Relaxed structures: Fd-3m Pd13Te3(111) on P63/mmc Hf3Al3C5(0001)

1 cell of Pd13Te3(111) on 7 of Hf3Al3C5(0001), with [1-10] along [5-4-10]; the film is strained by −2.8% and −2.8% in the plane and +3.4% along its normal. The learned potential PET-MAD placed the film on the substrate, for up to three pairs of terminations. DFT then relaxed up to 6 Å on each side of the interface, with the rest of the substrate held and the rest of the film rigid, and the same atoms of each slab alone.

The interface (21 Al, 35 C, 21 Hf, 52 Pd and 12 Te atoms), relaxed in r2SCAN+rVV10:
141
Lattice="-1.6561 8.6055 0 -6.6245 -5.737 0 0 0 40.96" pbc="T T F"
Al -4.971 -2.871 6.596
Al -6.627 -0.002 6.596
Al -3.315 -0.002 6.596
Al -0.003 -0.002 6.596
Al -4.971 2.866 6.596
Al -1.659 2.866 6.596
Al -3.315 5.735 6.596
C -6.627 -1.915 6.816
C -3.315 -1.915 6.816
C -4.971 0.953 6.816
C -1.659 0.953 6.816
C -6.627 3.822 6.816
C -3.315 3.822 6.816
C -1.659 6.69 6.816
Al -6.623 -1.911 8.776
Al -3.311 -1.911 8.776
Al -4.967 0.957 8.776
Al -1.655 0.957 8.776
Al -6.623 3.826 8.776
Al -3.311 3.826 8.776
Al -1.655 6.694 8.776
C -4.968 -2.868 9.686
C -6.624 0.001 9.686
C -3.312 0.001 9.686
C 0 0.001 9.686
C -4.968 2.869 9.686
C -1.656 2.869 9.686
C -3.312 5.738 9.686
Hf -6.625 -3.825 11.068
Hf -4.969 -0.957 11.068
Hf -1.657 -0.957 11.068
Hf -6.625 1.912 11.068
Hf -3.313 1.912 11.068
Hf -4.969 4.78 11.068
Hf -1.657 4.78 11.068
C -6.625 -1.912 12.364
C -3.312 -1.912 12.364
C -4.968 0.956 12.364
C -1.656 0.956 12.364
C -6.625 3.825 12.364
C -3.312 3.825 12.364
C -1.656 6.693 12.364
Hf -4.967 -2.872 13.701
Hf -6.625 -0.001 13.691
Hf -3.311 -0.002 13.692
Hf -0.002 0 13.707
Hf -4.968 2.869 13.69
Hf -1.652 2.869 13.702
Hf -3.31 5.736 13.705
C -4.965 -0.968 15.046
C -6.622 -3.83 15.069
C -1.652 -0.952 15.067
C -6.632 1.919 15.05
C -3.294 1.914 15.056
C -4.966 4.777 15.064
C -1.651 4.781 15.062
Hf -6.603 -1.901 16.317
Hf -3.313 -1.913 16.322
Hf -4.961 0.964 16.307
Hf -1.674 0.963 16.334
Hf -6.617 3.796 16.327
Hf -3.305 3.816 16.321
Hf -1.645 6.702 16.334
C -6.592 0.003 17.685
C -3.318 0.027 17.718
C -4.984 2.835 17.692
C -4.947 -2.864 17.813
C -1.652 2.88 17.831
C -3.31 5.73 17.759
C -1.653 8.578 17.853
Al -6.602 -3.835 18.583
Al -1.779 -0.917 18.608
Al -4.95 -0.833 18.636
Al -4.962 4.649 18.56
Al -1.536 4.857 18.573
Al -6.49 1.796 18.743
Al -3.415 1.895 18.71
Pd -3.301 5.677 20.034
Pd -4.773 -2.774 20.136
Pd -1.601 3.009 20.18
Pd -1.712 8.431 20.186
Pd -4.867 0.73 20.558
Pd -4.4 3.334 20.729
Pd -7.39 0.049 20.974
Pd -2.849 -0.88 21.222
Te -6.519 -3.86 21.875
Pd -2.71 1.605 22.21
Pd -6.479 2.472 22.227
Pd -5.469 -1.29 22.416
Te -3.002 5.787 22.556
Pd -5.493 5.103 22.668
Pd -0.796 -0.315 23.221
Pd -1.438 3.789 23.258
Te -4.783 0.977 23.588
Pd -7.276 0.534 24.12
Pd -3.258 -1.046 24.182
Pd -4.028 3.365 24.174
Pd -6.212 -3.741 24.327
Pd -2.168 1.459 25.17
Pd -6.479 2.876 25.331
Pd -3.116 5.75 25.283
Pd -5.687 -1.39 25.356
Te -3.95 -3.331 26.173
Te -0.637 -0.462 26.173
Pd -4.777 0.972 26.174
Te -1.466 3.841 26.173
Pd -3.036 -1.041 27.041
Pd -7.391 0.471 27.04
Pd -3.906 3.488 27.041
Pd -6.434 -3.809 27.167
Pd -5.543 -1.22 28.114
Pd -2.497 1.407 28.115
Pd -6.294 2.731 28.114
Pd -3.121 5.753 28.338
Pd -4.076 -3.353 28.93
Pd -0.594 -0.341 28.93
Pd -1.382 3.743 28.93
Te -4.778 0.972 29.073
Te -6.432 -3.809 29.986
Pd -3.131 -0.926 29.96
Pd -7.246 0.499 29.963
Pd -3.953 3.35 29.96
Te -3.119 5.755 30.836
Pd -5.636 -1.51 31.05
Pd -2.193 1.469 31.051
Pd -6.496 2.963 31.052
Pd -4.775 0.974 31.669
Pd -1.582 3.981 31.716
Pd -5.422 5.314 31.719
Pd -2.348 7.971 31.722
Pd -6.431 -3.806 32.84
Pd -3.185 -0.853 32.905
Pd -7.157 0.516 32.909
Pd -3.978 3.268 32.901
Pd -3.12 5.759 33.512
Te -5.587 -1.382 33.772
Te -2.322 1.45 33.778
Te -6.402 2.858 33.775
Pd -3.964 -3.331 34.377
Pd -0.624 -0.437 34.38
Pd -1.447 3.836 34.374

The strained slab of Fd-3m Pd13Te3(111) alone (52 Pd and 12 Te atoms), relaxed in r2SCAN+rVV10:
64
Lattice="-1.6561 8.6055 0 -6.6245 -5.737 0 0 0 28" pbc="T T F"
Pd -3.112 5.733 6.752
Pd -4.047 -3.367 7.513
Pd -0.589 -0.372 7.501
Pd -1.381 3.742 7.513
Pd -4.766 0.958 7.605
Te -6.423 -3.824 8.165
Pd -3.03 -1.041 8.365
Pd -7.366 0.462 8.366
Pd -3.895 3.469 8.369
Pd -5.598 -1.446 9.195
Pd -2.254 1.441 9.188
Pd -6.439 2.891 9.187
Te -3.108 5.743 9.274
Te -4.762 0.968 10.088
Pd -1.526 3.926 10.342
Pd -5.476 5.293 10.343
Pd -2.319 8.017 10.338
Pd -6.422 -3.822 10.747
Pd -3.261 -0.769 11.16
Pd -7.016 0.531 11.16
Pd -4.012 3.132 11.169
Pd -5.646 -1.585 12.142
Pd -3.11 5.738 12.062
Pd -2.118 1.468 12.167
Pd -6.529 2.997 12.166
Te -3.936 -3.34 13.048
Te -0.624 -0.472 13.049
Pd -4.763 0.963 13.05
Te -1.452 3.831 13.049
Pd -3.022 -1.05 13.916
Pd -7.377 0.461 13.916
Pd -3.892 3.478 13.916
Pd -6.42 -3.818 14.043
Pd -5.529 -1.23 14.989
Pd -2.483 1.397 14.99
Pd -6.28 2.721 14.99
Pd -3.107 5.743 15.213
Pd -4.062 -3.363 15.805
Pd -0.58 -0.351 15.806
Pd -1.368 3.733 15.806
Te -4.764 0.962 15.948
Pd -3.117 -0.935 16.835
Pd -7.232 0.489 16.838
Pd -3.939 3.341 16.835
Te -6.418 -3.818 16.861
Te -3.105 5.746 17.711
Pd -5.622 -1.52 17.925
Pd -2.179 1.46 17.926
Pd -6.482 2.954 17.927
Pd -4.761 0.965 18.544
Pd -1.568 3.972 18.591
Pd -5.408 5.304 18.594
Pd -2.334 7.962 18.597
Pd -6.417 -3.816 19.716
Pd -3.171 -0.863 19.78
Pd -7.143 0.506 19.784
Pd -3.964 3.258 19.777
Pd -3.106 5.75 20.388
Te -5.573 -1.392 20.647
Te -2.308 1.441 20.653
Te -6.388 2.848 20.65
Pd -1.433 3.826 21.25
Pd -3.95 -3.34 21.253
Pd -0.61 -0.447 21.255

The interface (21 Al, 35 C, 21 Hf, 52 Pd and 12 Te atoms), relaxed in r2SCAN+rVV10:
141
Lattice="-1.6561 8.6055 0 -6.6245 -5.737 0 0 0 40.96" pbc="T T F"
Al -4.971 -2.871 6.673
Al -6.627 -0.002 6.673
Al -3.315 -0.002 6.673
Al -0.003 -0.002 6.673
Al -4.971 2.866 6.673
Al -1.659 2.866 6.673
Al -3.315 5.735 6.673
C -6.627 -1.915 6.893
C -3.315 -1.915 6.893
C -4.971 0.953 6.893
C -1.659 0.953 6.893
C -6.627 3.822 6.893
C -3.315 3.822 6.893
C -1.659 6.69 6.893
Al -6.623 -1.911 8.852
Al -3.311 -1.911 8.852
Al -4.967 0.957 8.852
Al -1.655 0.957 8.852
Al -6.623 3.826 8.852
Al -3.311 3.826 8.852
Al -1.655 6.694 8.852
C -4.968 -2.868 9.762
C -6.624 0.001 9.762
C -3.312 0.001 9.762
C 0 0.001 9.762
C -4.968 2.869 9.762
C -1.656 2.869 9.762
C -3.312 5.738 9.762
Hf -6.625 -3.825 11.145
Hf -4.969 -0.957 11.145
Hf -1.657 -0.957 11.145
Hf -6.625 1.912 11.145
Hf -3.313 1.912 11.145
Hf -4.969 4.78 11.145
Hf -1.657 4.78 11.145
C -6.625 -1.912 12.441
C -3.312 -1.912 12.441
C -4.968 0.956 12.441
C -1.656 0.956 12.441
C -6.625 3.825 12.441
C -3.312 3.825 12.441
C -1.656 6.693 12.441
Hf -4.969 -2.868 13.77
Hf -6.624 -0.001 13.768
Hf -3.308 0 13.771
Hf -0.002 -0.001 13.781
Hf -4.968 2.871 13.772
Hf -1.656 2.869 13.782
Hf -3.312 5.734 13.786
C -6.629 -3.829 15.137
C -4.966 -0.959 15.119
C -1.651 -0.951 15.142
C -6.63 1.917 15.123
C -3.297 1.917 15.143
C -4.959 4.778 15.135
C -1.661 4.781 15.139
Hf -6.625 -1.903 16.402
Hf -3.322 -1.908 16.397
Hf -4.953 0.949 16.378
Hf -1.653 0.966 16.427
Hf -6.622 3.826 16.386
Hf -3.302 3.809 16.43
Hf -1.647 6.699 16.405
C -4.954 -2.86 17.783
C -6.624 0.001 17.757
C -3.339 -0.004 17.805
C -4.951 2.861 17.808
C -8.275 2.87 17.886
C -1.642 2.882 17.929
C -3.315 5.743 17.905
Al -6.52 1.854 18.644
Al -4.993 4.733 18.623
Al -5.009 -0.973 18.682
Al -1.767 -0.912 18.688
Al -1.594 4.897 18.744
Al -6.513 -3.749 18.764
Al -3.364 1.864 18.789
Pd -8.255 2.755 20.152
Pd -1.62 3.018 20.297
Pd -3.601 5.859 20.35
Pd -5.052 0.799 20.479
Pd -6.065 4.556 20.761
Pd -5.712 -1.785 20.963
Pd -2.489 0.538 21.062
Pd -7.686 -0.011 21.26
Pd -3.969 2.995 21.847
Te -6.525 2.274 22.008
Te -3.41 -1.635 22.243
Pd -6.675 -4.144 22.351
Te -1.645 3.6 22.906
Pd -2.563 7.56 22.908
Pd -4.925 0.489 23.323
Pd -5.718 4.725 23.488
Pd -2.365 1.295 23.933
Pd -5.974 -1.935 24.063
Pd -3.152 5.172 24.194
Pd -6.813 2.359 24.416
Pd -3.246 -1.257 24.908
Pd -4.221 2.841 25.196
Pd -6.657 -4.269 25.285
Pd -7.426 -0.021 25.309
Te -4.994 0.489 26.11
Pd -1.681 3.359 26.111
Te -5.822 4.792 26.109
Te -2.51 7.66 26.11
Pd -5.692 -1.877 26.977
Pd -2.554 0.844 26.977
Pd -3.424 5.37 26.977
Pd -6.65 2.401 27.104
Pd -6.79 -4.138 28.051
Pd -7.542 -0.187 28.052
Pd -3.963 2.924 28.051
Pd -3.337 -1.422 28.274
Pd -5.077 0.588 28.867
Pd -5.866 4.672 28.867
Pd -2.383 7.684 28.867
Te -1.682 3.358 29.01
Pd -5.842 -1.903 29.904
Pd -2.505 0.986 29.906
Te -6.649 2.402 29.932
Pd -3.326 5.259 29.903
Te -3.338 -1.42 30.761
Pd -6.584 -4.367 31.038
Pd -7.443 0.11 31.035
Pd -4.266 2.864 31.035
Pd -1.682 3.361 31.557
Pd -4.865 0.348 31.659
Pd -5.759 4.979 31.656
Pd -2.7 7.625 31.654
Pd -6.65 2.403 32.715
Pd -5.939 -1.916 32.868
Pd -2.469 1.082 32.87
Pd -3.261 5.186 32.867
Pd -3.34 -1.417 33.418
Te -6.628 -4.303 33.818
Te -7.472 0.041 33.819
Te -4.188 2.88 33.816
Pd -4.98 0.479 34.323
Pd -1.682 3.362 34.331
Pd -5.81 4.821 34.322
Pd -2.534 7.665 34.316

The strained slab of Fd-3m Pd13Te3(111) alone (52 Pd and 12 Te atoms), relaxed in r2SCAN+rVV10:
64
Lattice="-1.6561 8.6055 0 -6.6245 -5.737 0 0 0 26.88" pbc="T T F"
Pd -5.057 0.612 6.601
Pd -1.684 3.397 6.648
Pd -5.864 4.724 6.592
Pd -2.415 7.729 6.603
Te -6.656 2.434 7.208
Pd -5.744 -1.842 7.384
Pd -2.546 0.916 7.406
Pd -3.393 5.374 7.382
Te -3.344 -1.394 8.056
Pd -6.632 -4.274 8.229
Pd -4.201 2.916 8.231
Pd -7.477 0.067 8.255
Te -1.693 3.378 9.137
Pd -4.906 0.406 9.373
Pd -5.779 4.97 9.367
Pd -2.663 7.661 9.373
Pd -6.657 2.435 9.765
Pd -6.063 -1.916 10.177
Pd -2.443 1.217 10.197
Pd -3.191 5.12 10.176
Pd -3.349 -1.399 11.012
Pd -6.546 -4.386 11.183
Pd -7.432 0.201 11.169
Pd -4.341 2.882 11.184
Te -5.004 0.519 12.059
Pd -1.691 3.389 12.06
Te -5.832 4.821 12.058
Te -2.52 7.69 12.059
Pd -5.702 -1.847 12.926
Pd -2.564 0.874 12.926
Pd -3.434 5.4 12.926
Pd -6.66 2.431 13.053
Pd -6.8 -4.108 13.999
Pd -7.552 -0.157 14
Pd -3.973 2.953 14
Pd -3.347 -1.393 14.223
Pd -5.087 0.617 14.816
Pd -5.876 4.701 14.815
Pd -2.393 7.714 14.816
Te -1.692 3.388 14.958
Pd -5.852 -1.873 15.852
Pd -2.515 1.016 15.855
Te -6.659 2.432 15.881
Pd -3.336 5.289 15.852
Te -3.348 -1.391 16.71
Pd -6.594 -4.337 16.986
Pd -7.453 0.14 16.984
Pd -4.277 2.894 16.984
Pd -1.692 3.391 17.506
Pd -4.875 0.378 17.608
Pd -5.769 5.009 17.605
Pd -2.71 7.655 17.602
Pd -6.66 2.433 18.663
Pd -5.949 -1.887 18.816
Pd -2.479 1.112 18.818
Pd -3.271 5.216 18.815
Pd -3.35 -1.387 19.367
Te -6.638 -4.273 19.767
Te -7.482 0.071 19.768
Te -4.198 2.91 19.765
Pd -4.99 0.509 20.272
Pd -1.692 3.392 20.28
Pd -5.82 4.851 20.27
Pd -2.544 7.695 20.265

The interface (21 Al, 35 C, 21 Hf, 52 Pd and 12 Te atoms), relaxed in r2SCAN+rVV10:
141
Lattice="-1.6561 8.6055 0 -6.6245 -5.737 0 0 0 40.96" pbc="T T F"
Al -4.971 -2.871 6.563
Al -6.627 -0.002 6.563
Al -3.315 -0.002 6.563
Al -0.003 -0.002 6.563
Al -4.971 2.866 6.563
Al -1.659 2.866 6.563
Al -3.315 5.735 6.563
C -6.627 -1.915 6.784
C -3.315 -1.915 6.784
C -4.971 0.953 6.784
C -1.659 0.953 6.784
C -6.627 3.822 6.784
C -3.315 3.822 6.784
C -1.659 6.69 6.784
Al -6.623 -1.911 8.743
Al -3.311 -1.911 8.743
Al -4.967 0.957 8.743
Al -1.655 0.957 8.743
Al -6.623 3.826 8.743
Al -3.311 3.826 8.743
Al -1.655 6.694 8.743
C -4.968 -2.868 9.653
C -6.624 0.001 9.653
C -3.312 0.001 9.653
C 0 0.001 9.653
C -4.968 2.869 9.653
C -1.656 2.869 9.653
C -3.312 5.738 9.653
Hf -6.625 -3.825 11.035
Hf -4.969 -0.957 11.035
Hf -1.657 -0.957 11.035
Hf -6.625 1.912 11.035
Hf -3.313 1.912 11.035
Hf -4.969 4.78 11.035
Hf -1.657 4.78 11.035
C -6.625 -1.912 12.332
C -3.312 -1.912 12.332
C -4.968 0.956 12.332
C -1.656 0.956 12.332
C -6.625 3.825 12.332
C -3.312 3.825 12.332
C -1.656 6.693 12.332
Hf -4.967 -2.868 13.658
Hf -6.625 -0.003 13.669
Hf -3.311 -0.001 13.657
Hf -4.966 2.867 13.664
Hf -1.656 2.872 13.672
Hf -3.311 5.735 13.668
Hf -1.655 8.605 13.655
C -6.62 -3.82 15.023
C -4.969 -0.96 15.03
C -1.652 -0.962 15.021
C -6.625 1.906 15.026
C -3.311 1.92 15.032
C -4.958 4.774 15.03
C -1.655 4.777 15.043
Hf -6.603 -1.922 16.301
Hf -3.311 -1.911 16.285
Hf -4.957 0.941 16.284
Hf -1.653 0.954 16.273
Hf -6.623 3.828 16.27
Hf -3.323 3.821 16.308
Hf -1.661 6.711 16.281
C -4.991 -2.882 17.721
C -3.303 -0.013 17.661
C -8.274 2.852 17.671
C -6.571 -0.015 17.787
C -1.658 2.842 17.79
C -4.965 2.877 17.769
C -3.318 5.757 17.796
Al -6.62 1.937 18.547
Al -1.623 4.792 18.51
Al -6.6 -3.919 18.602
Al -4.849 -1.025 18.628
Al -1.681 -0.852 18.583
Al -3.385 1.838 18.581
Al -5.026 4.818 18.614
Pd -6.534 -0.014 20.18
Pd -1.839 2.944 20.153
Pd -2.882 6.01 20.248
Pd -3.651 0.25 20.503
Pd -6.43 3.499 20.506
Pd -0.981 0.379 20.693
Pd -3.887 -2.446 20.805
Te -3.99 3.889 21.604
Te -6.279 -3.119 21.73
Te -7.758 1.535 21.92
Pd -5.078 1.62 22.297
Pd -1.456 4.564 22.461
Pd -2.334 1.813 22.842
Pd -5.313 -0.969 22.972
Pd -3.535 6.433 23.068
Pd -6.61 3.622 23.444
Te -3.163 -0.23 24.185
Pd -3.905 3.852 24.197
Pd -6.682 -3.121 24.299
Pd -7.258 0.85 24.296
Pd -4.013 -2.72 25.052
Pd -0.722 0.029 25.079
Pd -4.828 1.496 25.21
Te -1.606 4.4 25.204
Te -6.528 3.423 26.046
Pd -5.827 -0.902 26.191
Pd -2.343 2.11 26.191
Pd -3.132 6.194 26.192
Pd -3.216 -0.401 26.782
Pd -6.387 -3.423 27.005
Pd -7.292 1.232 27.005
Pd -4.248 3.857 27.005
Pd -1.561 4.379 27.952
Pd -3.999 -2.668 28.078
Pd -0.861 0.053 28.077
Pd -4.787 1.411 28.079
Te -5.7 -0.88 28.947
Te -2.388 1.988 28.946
Pd -6.527 3.424 28.948
Te -3.216 6.291 28.947
Pd -6.638 -3.142 29.811
Pd -7.412 0.875 29.812
Pd -3.879 3.934 29.811
Pd -3.216 -0.4 29.952
Pd -4.121 -3.016 30.815
Pd -0.496 0.124 30.812
Pd -5.027 1.692 30.812
Pd -1.559 4.381 31.243
Pd -5.542 -0.846 31.623
Pd -2.441 1.837 31.623
Pd -3.322 6.417 31.622
Te -6.526 3.423 31.883
Pd -6.545 -3.245 32.75
Pd -4.018 3.912 32.749
Pd -7.368 1.011 32.751
Te -3.215 -0.397 32.971
Pd -4.024 -2.727 33.61
Pd -0.789 0.073 33.607
Pd -4.832 1.471 33.607
Te -1.56 4.382 33.813
Pd -5.788 -0.889 34.368
Pd -2.361 2.076 34.368
Pd -6.527 3.433 34.388
Pd -3.154 6.233 34.368

The strained slab of Fd-3m Pd13Te3(111) alone (52 Pd and 12 Te atoms), relaxed in r2SCAN+rVV10:
64
Lattice="-1.6561 8.6055 0 -6.6245 -5.737 0 0 0 26.88" pbc="T T F"
Pd -5.673 -0.88 6.639
Pd -2.389 1.953 6.602
Pd -6.519 3.431 6.589
Pd -3.22 6.304 6.642
Te -6.545 -3.268 7.132
Te -7.351 1.017 7.104
Te -4.014 3.886 7.119
Pd -3.21 -0.406 7.496
Pd -4.072 -2.903 8.055
Pd -0.613 0.072 8.068
Pd -4.954 1.579 8.07
Pd -1.557 4.37 8.158
Pd -5.486 -0.846 9.317
Pd -2.443 1.806 9.283
Pd -3.353 6.447 9.32
Pd -6.517 3.438 9.393
Pd -6.587 -3.184 9.898
Pd -7.386 0.928 9.872
Pd -3.934 3.927 9.893
Te -3.203 -0.379 10.181
Pd -4.048 -2.821 11.018
Pd -0.686 0.078 11.02
Pd -4.896 1.539 11.022
Te -1.559 4.371 11.005
Te -6.527 3.414 11.93
Pd -5.827 -0.911 12.075
Pd -2.342 2.1 12.075
Pd -3.131 6.184 12.076
Pd -3.215 -0.411 12.666
Pd -6.386 -3.433 12.889
Pd -7.291 1.222 12.889
Pd -4.247 3.847 12.889
Pd -1.56 4.369 13.836
Pd -3.999 -2.677 13.962
Pd -0.86 0.043 13.961
Pd -4.786 1.401 13.963
Te -5.7 -0.89 14.831
Te -2.387 1.979 14.83
Pd -6.527 3.415 14.832
Te -3.215 6.282 14.831
Pd -6.638 -3.152 15.695
Pd -7.411 0.865 15.696
Pd -3.878 3.924 15.695
Pd -3.215 -0.409 15.836
Pd -4.121 -3.025 16.699
Pd -0.495 0.115 16.696
Pd -5.027 1.683 16.696
Pd -1.558 4.372 17.127
Pd -5.541 -0.855 17.507
Pd -2.44 1.828 17.508
Pd -3.321 6.407 17.506
Te -6.525 3.413 17.767
Pd -6.544 -3.255 18.634
Pd -7.367 1.002 18.635
Pd -4.017 3.903 18.633
Te -3.215 -0.406 18.855
Pd -4.023 -2.737 19.494
Pd -0.789 0.063 19.491
Pd -4.832 1.461 19.491
Te -1.56 4.372 19.697
Pd -5.787 -0.899 20.252
Pd -2.36 2.067 20.252
Pd -6.526 3.423 20.272
Pd -3.154 6.223 20.252
